Relaxed surfaces of Pt2TeSe (R3m)

Miller indices refer to the conventional cell with roughly a = 3.9 Å, c = 20.2 Å. A slab's termination, or an adsorbate's site, needn't be the most stable one. Unless it was free, the lattice is the bulk crystal's, which may come from another functional.

A (0001) slab (4 Pt, 2 Se and 2 Te atoms), relaxed in r2SCAN with the first 4 atoms held:
8
Lattice="3.8638 0 0 -1.9319 3.3461 0 0 0 24.9486" pbc="T T F"
Pt 1.932 1.115 9.992
Se 0 0 11.051
Te 0 2.231 13.897
Pt 1.932 1.115 15.213
Te 0 0 7.135
Pt 0 2.231 8.453
Pt 0 0 16.775
Se 0 2.231 17.807
